Relaxed structures from a DFT study of an O vacancy holding one H in amorphous InGaZnO4

They can include metastable forms and reference structures, such as a clean host or a free molecule. Learned potentials proposed many of the starting structures, and made any amorphous part.

A periodic cell (Ga24HIn24O95Zn24, charge +1), relaxed in r2SCAN:
168
Lattice="12.9318 0 0 0 12.9318 0 0 0 12.9318" pbc="T T T"
O 10.546 7.877 0.04
O 11.138 1.677 0.056
In 7.777 3.512 0.144
O 4.625 8.642 0.086
Zn 2.751 8.995 0.229
In 6.39 7.153 0.337
Zn 11.085 6.097 0.42
O 0.104 6.302 0.436
O 7.95 1.411 0.526
O 2.641 1.737 0.543
O 1.59 11.89 0.47
Ga 3.276 5.504 0.658
O 7.75 5.555 0.702
O 4.984 0.823 0.799
Ga 1.376 2.976 0.819
O 1.079 9.169 1.02
Ga 0.218 10.852 1.105
In 5.642 10.162 1.209
O 4.902 5.919 1.31
Zn 2.9 -0.001 1.401
In 11.004 3.266 1.514
Ga 8.715 11.584 1.582
O 2.277 4.332 1.722
Ga 0.539 7.562 1.692
Zn 10.427 8.637 1.787
O 6.784 8.581 1.945
O 0.012 2.645 1.97
O 8.932 3.358 2.013
O 6.889 11.779 1.977
O 10.827 5.338 2.24
O 4.093 11.252 2.288
O 2.004 6.711 2.431
O 9.537 10.185 2.445
In 8.723 5.461 2.54
O 9.668 12.885 2.499
In 8.416 1.505 2.81
O 12.582 11.057 2.822
In 5.321 0.075 2.922
O 12.171 8.127 2.877
Zn 5.389 5.439 3.024
O 9.368 7.442 3.114
O 3.146 0.765 3.226
O 6.427 1.795 3.223
Ga 1.502 4.989 3.3
Zn 10.859 11.661 3.489
In 7.999 8.965 3.576
Ga 12.918 2.367 3.825
Zn 3.301 2.602 3.796
O 7.119 5.042 3.83
O 2.358 9.107 3.808
O 11.123 2.743 3.859
Ga 2.903 7.399 3.904
Zn 0.377 9.631 3.882
Ga 3.617 10.485 3.934
In 11.148 6.56 3.971
O 4.574 3.936 4.088
O 1.544 3.307 4.156
O 12.847 5.389 4.247
O 4.66 6.932 4.152
O 5.199 9.704 4.423
O 0.297 0.739 4.606
Ga 2.068 0.286 4.742
In 6.427 3.144 4.811
O 2.344 5.859 4.87
O 8.513 2.26 4.995
O 9.479 5.197 4.96
O 5.365 12.47 4.982
O 8.199 10.321 5.068
O 2.566 11.502 5.051
Ga 10.017 3.357 5.157
O 7.188 7.6 5.288
Ga 5.373 8.181 5.449
O 10.679 11.973 5.369
Zn 4.239 5.369 5.529
Ga 7.622 5.778 5.573
Zn 6.465 11.008 5.591
O 3.05 1.511 5.788
O 0.268 9.598 5.778
Ga 0.782 5.407 5.905
O 11.425 7.066 5.992
Zn 12.136 12.855 6.19
O 6.128 4.832 6.276
Ga 9.415 11.08 6.414
In 4.763 0.585 6.641
Zn 8.055 1.223 6.622
Zn 1.562 10.811 6.613
O 6.241 2.112 6.676
O 0.511 3.8 6.727
O 4.202 7.467 6.734
Ga 12.695 8.173 6.734
O 7.804 12.193 6.819
O 10.438 3.559 6.912
O 6.026 9.499 6.964
O 3.409 4.575 7.131
In 10.322 5.681 7.124
O 0.915 12.603 7.079
In 2.276 2.788 7.234
O 0.98 6.727 7.199
O 9.645 9.322 7.153
O 8.352 6.197 7.31
In 7.853 8.397 7.253
Zn 2.889 6.345 7.9
In 5.266 3.788 7.991
O 11.673 1.116 8.065
In 4.283 9.096 8.101
O 2.531 10.156 8.107
O 10.293 11.601 8.114
O 4.1 1.934 8.299
In 12.07 3.289 8.284
O 5.089 12.369 8.425
O 12.428 8.647 8.485
O 8.524 1.156 8.619
O 11.548 5.348 8.704
Zn 10.702 9.733 8.749
In 7.182 12.29 8.837
Ga 10.201 0.323 8.895
In 0.512 0.297 8.981
O 1.216 2.437 9.025
O 7.308 7.769 9.15
Zn 12.828 6.656 9.158
Zn 7.708 5.872 9.326
O 2.953 7.681 9.29
O 6.684 4.153 9.523
In 1.305 9.309 9.602
Ga 4.612 0.777 9.687
O 4.003 4.432 9.686
Zn 7.569 2.386 9.93
O 7.742 10.688 9.93
O 5.138 9.309 10.05
O 0.402 11.242 10.039
O 11.292 3.026 10.22
O 1.098 5.494 10.262
O 6.368 0.775 10.44
Ga 6.962 9.082 10.381
In 2.189 3.723 10.535
O 9.263 5.86 10.509
O 10.206 9.323 10.587
O 10.209 12.771 10.698
Ga 10.08 4.265 10.94
O 0.191 7.988 10.931
O 0.159 0.67 11.044
O 3.654 1.765 11.03
In 4.064 7.683 11.045
Ga 5.216 4.544 11.064
Zn 4.348 10.794 11.058
Zn 9.259 10.914 11.163
O 8.756 2.972 11.3
O 2.645 9.744 11.304
In 2.002 11.955 11.348
H 2.93 1.205 11.36
O 5.586 6.308 11.397
Zn 9.275 7.611 11.412
Zn 11.923 12.034 11.353
Ga 12.224 2.229 11.615
Ga 0.944 6.518 11.756
Zn 11.727 9.014 11.817
O 7.571 8.409 11.965
O 0.726 3.315 12.07
O 5.881 3.21 12.21
Zn 9.532 0.89 12.328
O 3.524 4.145 12.297
O 5.674 11.194 12.306
O 2.635 6.87 12.465
In 6.622 0.038 12.623
O 10.754 4.41 12.63
O 11.857 10.735 12.739
O 8.647 11.882 12.701
Ga 4.298 2.363 12.857

A periodic cell (Ga24HIn24O95Zn24, charge +1), relaxed in HSE06:
168
Lattice="12.9318 0 0 0 12.9318 0 0 0 12.9318" pbc="T T T"
O 11.128 1.693 0.041
O 10.539 7.878 0.043
In 7.768 3.511 0.139
O 4.634 8.649 0.076
Zn 2.752 8.998 0.217
In 6.381 7.154 0.336
Zn 11.106 6.105 0.438
O 0.109 6.353 0.433
O 7.939 1.413 0.515
O 1.594 11.913 0.467
O 2.665 1.78 0.601
Ga 3.284 5.504 0.639
O 7.726 5.545 0.717
O 4.986 0.822 0.807
Ga 1.37 2.993 0.812
O 1.103 9.192 1.056
Ga 0.232 10.868 1.108
In 5.636 10.161 1.216
O 4.89 5.934 1.316
Zn 2.908 0.016 1.405
In 11 3.273 1.499
Ga 8.693 11.579 1.594
O 2.228 4.384 1.69
Ga 0.544 7.588 1.706
Zn 10.419 8.634 1.795
O 12.93 2.64 1.945
O 6.779 8.588 1.944
O 8.933 3.353 1.994
O 6.876 11.773 1.986
O 10.814 5.337 2.248
O 4.103 11.24 2.309
O 9.517 10.18 2.442
In 8.719 5.456 2.532
O 1.982 6.732 2.468
O 9.642 12.886 2.498
In 8.411 1.514 2.797
O 12.575 11.059 2.818
In 5.322 0.06 2.94
O 12.159 8.126 2.877
Zn 5.39 5.444 3.027
O 9.356 7.432 3.118
O 3.161 0.755 3.246
O 6.438 1.765 3.243
Ga 1.485 5.006 3.293
Zn 10.847 11.667 3.483
In 7.997 8.956 3.573
Ga 12.916 2.353 3.796
Zn 3.288 2.601 3.802
O 11.128 2.743 3.843
O 7.126 5.035 3.825
O 2.361 9.101 3.842
Ga 2.897 7.394 3.933
Zn 0.376 9.641 3.89
In 11.143 6.562 3.968
Ga 3.613 10.48 3.951
O 1.53 3.311 4.114
O 4.588 3.916 4.077
O 4.651 6.919 4.171
O 12.841 5.4 4.257
O 5.186 9.694 4.447
O 0.307 0.745 4.604
Ga 2.074 0.286 4.753
In 6.438 3.14 4.801
O 2.344 5.838 4.873
O 8.52 2.261 4.984
O 9.478 5.19 4.954
O 5.36 12.463 4.997
Ga 10.021 3.355 5.138
O 8.19 10.303 5.063
O 2.56 11.503 5.056
O 7.181 7.588 5.295
O 10.672 11.963 5.368
Zn 4.241 5.337 5.515
Ga 5.372 8.172 5.46
Ga 7.626 5.771 5.568
Zn 6.459 10.99 5.598
O 3.042 1.509 5.812
O 0.265 9.59 5.784
Ga 0.787 5.385 5.902
O 11.401 7.081 5.98
Zn 12.131 12.85 6.187
O 6.139 4.817 6.268
Ga 9.409 11.072 6.411
In 4.771 0.599 6.636
Zn 8.049 1.213 6.61
Zn 1.559 10.807 6.621
O 6.245 2.111 6.654
O 0.537 3.788 6.738
O 4.188 7.484 6.736
Ga 12.687 8.164 6.728
O 7.808 12.182 6.824
O 10.466 3.562 6.883
O 6.025 9.476 6.978
O 3.425 4.577 7.137
In 10.33 5.673 7.098
O 0.894 12.591 7.094
O 0.972 6.719 7.176
In 7.851 8.381 7.245
O 9.618 9.328 7.163
In 2.297 2.796 7.258
O 8.369 6.188 7.298
Zn 2.882 6.372 7.87
In 5.274 3.8 7.988
O 11.668 1.122 8.085
In 4.28 9.089 8.106
O 2.535 10.136 8.107
O 10.298 11.6 8.107
O 4.127 1.953 8.294
In 12.068 3.29 8.273
O 5.106 12.405 8.422
O 12.438 8.638 8.479
O 8.525 1.142 8.618
O 11.566 5.347 8.657
Zn 10.703 9.727 8.743
In 7.186 12.291 8.832
Ga 10.201 0.311 8.897
In 0.51 0.307 8.981
O 1.231 2.437 9.027
O 7.32 7.761 9.137
Zn 12.833 6.651 9.154
Zn 7.736 5.863 9.318
O 2.957 7.678 9.299
O 6.679 4.153 9.51
In 1.309 9.317 9.603
Ga 4.644 0.81 9.682
O 3.998 4.403 9.691
Zn 7.585 2.388 9.931
O 7.711 10.696 9.938
O 5.14 9.292 10.044
O 0.422 11.248 10.036
O 11.299 3.055 10.214
O 1.091 5.503 10.285
O 6.383 0.777 10.447
Ga 6.964 9.068 10.365
In 2.179 3.735 10.537
O 9.29 5.868 10.499
O 10.2 9.333 10.588
O 10.205 12.754 10.698
O 0.198 8.012 10.928
O 0.14 0.674 11.023
O 3.674 1.746 11.041
Ga 10.087 4.276 10.955
In 4.066 7.682 11.044
Ga 5.202 4.539 11.065
Zn 4.368 10.773 11.069
Zn 9.237 10.922 11.154
H 2.961 1.162 11.337
O 8.743 3.018 11.301
O 2.648 9.752 11.302
In 2.008 11.948 11.345
Zn 11.932 12.029 11.342
O 5.56 6.3 11.408
Zn 9.276 7.617 11.413
Ga 12.217 2.23 11.598
Ga 0.95 6.551 11.756
Zn 11.716 9.019 11.82
O 7.555 8.386 11.949
O 0.734 3.287 12.055
O 5.871 3.225 12.226
O 3.518 4.145 12.29
O 5.67 11.203 12.33
Zn 9.541 0.843 12.368
O 2.641 6.882 12.465
In 6.612 0.039 12.636
O 10.779 4.423 12.633
O 11.885 10.739 12.736
O 8.64 11.882 12.716
Ga 4.3 2.357 12.856
